Relaxed point defects in CaScGe (P4/nmm)

Each is one defect in a periodic cell, named by the atoms that it adds and removes. Nearby atoms may have rearranged, and its site needn't be the most stable one. Unless it was free, the lattice is the bulk crystal's, which may come from another functional.

One Ca vacancy (Ca15Ge16Sc16, net moment 14 μB), relaxed in r2SCAN:
47
Lattice="0 -8.8641 7.6001 -8.8641 0 7.6001 -17.7282 -17.7282 15.2003" pbc="T T T"
Ca -3.324 -3.324 4.907
Ge -5.461 -5.461 5.914
Sc -5.498 -7.756 7.511
Sc -7.756 -5.498 7.511
Sc -1.12 -7.756 7.603
Sc -7.756 -1.12 7.603
Ge -7.756 -7.756 9.222
Ge -3.326 -7.756 9.409
Ge -7.756 -3.326 9.409
Ca -9.976 -9.976 10.28
Ca -5.536 -9.976 10.28
Ca -9.976 -5.536 10.28
Ca -12.188 -12.188 12.507
Ca -7.756 -12.134 12.508
Ca -12.134 -7.756 12.508
Ca -7.756 -7.756 12.486
Ge -14.419 -14.419 13.409
Ge -9.957 -9.957 13.409
Ge -10.051 -14.325 13.514
Ge -14.325 -10.051 13.514
Sc -10.014 -16.62 15.111
Sc -16.62 -10.014 15.111
Sc -14.392 -16.62 15.203
Sc -16.62 -14.392 15.203
Sc -12.231 -14.398 15.245
Sc -14.398 -12.231 15.245
Sc -9.978 -12.145 15.245
Sc -12.145 -9.978 15.245
Ge -16.62 -16.62 16.836
Ge -12.187 -16.62 17.009
Ge -16.62 -12.187 17.009
Ge -12.188 -12.188 17.009
Ca -18.733 -18.733 18.007
Ca -14.507 -18.733 18.007
Ca -18.733 -14.507 18.007
Ca -14.507 -14.507 18.007
Ca -16.62 -21.107 20.108
Ca -21.107 -16.62 20.108
Ge -18.821 -23.283 21.009
Ge -23.283 -18.821 21.009
Ge -18.915 -18.915 21.114
Sc -21.009 -23.262 22.846
Sc -18.842 -21.095 22.846
Sc -23.262 -21.009 22.846
Sc -21.095 -18.842 22.846
Ge -21.052 -21.052 24.609
Ca -23.264 -23.264 25.48

One Sc vacancy (Ca16Ge16Sc15, net moment 13 μB), relaxed in r2SCAN:
47
Lattice="0 -8.8641 7.6001 -8.8641 0 7.6001 -17.7282 -17.7282 15.2003" pbc="T T T"
Ca -3.335 -3.334 4.885
Ge -5.54 -1.212 5.746
Ge -5.54 -5.558 5.81
Sc -5.54 -7.756 7.6
Sc -7.745 -5.552 7.6
Sc -3.336 -5.552 7.6
Sc -5.54 -3.337 7.579
Ge -7.75 -3.274 9.33
Ge -7.738 -7.756 9.39
Ge -3.342 -7.756 9.39
Ca -9.962 -9.961 10.315
Ca -5.54 -10.009 10.296
Ca -9.962 -5.551 10.315
Ca -12.199 -12.178 12.485
Ca -7.745 -12.198 12.485
Ca -12.151 -7.756 12.504
Ca -7.642 -7.756 12.521
Ge -14.404 -14.301 13.346
Ge -14.404 -9.954 13.41
Ge -10.022 -14.41 13.47
Ge -9.922 -9.966 13.47
Sc -9.959 -16.62 15.221
Sc -16.486 -14.538 15.2
Sc -12.322 -14.538 15.2
Sc -14.404 -12.175 15.179
Sc -9.972 -12.188 15.2
Sc -16.609 -9.961 15.2
Sc -12.2 -9.961 15.2
Ge -16.614 -12.238 16.93
Ge -12.194 -12.238 16.93
Ge -16.724 -16.62 17.054
Ge -12.085 -16.62 17.054
Ca -18.846 -18.825 17.915
Ca -14.404 -18.722 17.879
Ca -14.404 -14.518 17.879
Ca -18.846 -14.415 17.915
Ca -16.609 -21.042 20.086
Ca -21.166 -16.62 20.121
Ca -16.657 -16.62 20.105
Ge -18.786 -23.274 21.07
Ge -18.886 -18.83 21.07
Sc -18.849 -25.484 22.821
Sc -18.836 -21.052 22.8
Sc -25.35 -18.702 22.8
Sc -21.186 -18.702 22.8
Ge -21.058 -21.002 24.53
Ca -23.268 -23.231 25.496

One Ge vacancy (Ca16Ge15Sc16, net moment 15.9 μB), relaxed in r2SCAN:
47
Lattice="0 -8.8641 7.6001 -8.8641 0 7.6001 -17.7282 -17.7282 15.2003" pbc="T T T"
Ca -3.324 -3.324 4.919
Ge -5.549 -5.549 5.826
Sc -1.054 -7.756 7.532
Sc -7.756 -1.054 7.532
Sc -5.533 -7.756 7.627
Sc -7.756 -5.533 7.627
Sc -3.318 -5.55 7.595
Sc -5.55 -3.318 7.595
Ge -7.756 -7.756 9.395
Ge -3.264 -7.756 9.387
Ge -7.756 -3.264 9.387
Ca -9.985 -9.985 10.308
Ca -5.527 -9.985 10.308
Ca -9.985 -5.527 10.308
Ca -12.188 -12.188 12.519
Ca -7.756 -12.212 12.494
Ca -12.212 -7.756 12.494
Ca -7.756 -7.756 12.499
Ge -14.393 -14.393 13.401
Ge -9.963 -14.413 13.427
Ge -14.413 -9.963 13.427
Ge -9.983 -9.983 13.401
Sc -14.458 -16.62 15.132
Sc -16.62 -14.458 15.132
Sc -9.979 -16.62 15.227
Sc -12.194 -14.414 15.196
Sc -14.414 -12.194 15.196
Sc -9.962 -12.182 15.196
Sc -16.62 -9.979 15.227
Sc -12.182 -9.962 15.196
Ge -12.248 -16.62 16.988
Ge -16.62 -12.248 16.988
Ge -12.188 -12.188 16.975
Ca -18.917 -18.917 17.924
Ca -14.323 -18.917 17.924
Ca -18.917 -14.323 17.924
Ca -14.323 -14.323 17.924
Ca -16.62 -21.028 20.094
Ca -21.028 -16.62 20.094
Ca -16.62 -16.62 20.135
Ge -18.848 -23.257 21.001
Ge -23.257 -18.848 21.001
Ge -18.827 -18.827 21.027
Sc -18.827 -21.058 22.796
Sc -21.058 -18.827 22.796
Ge -21.052 -21.052 24.575
Ca -23.255 -23.255 25.508
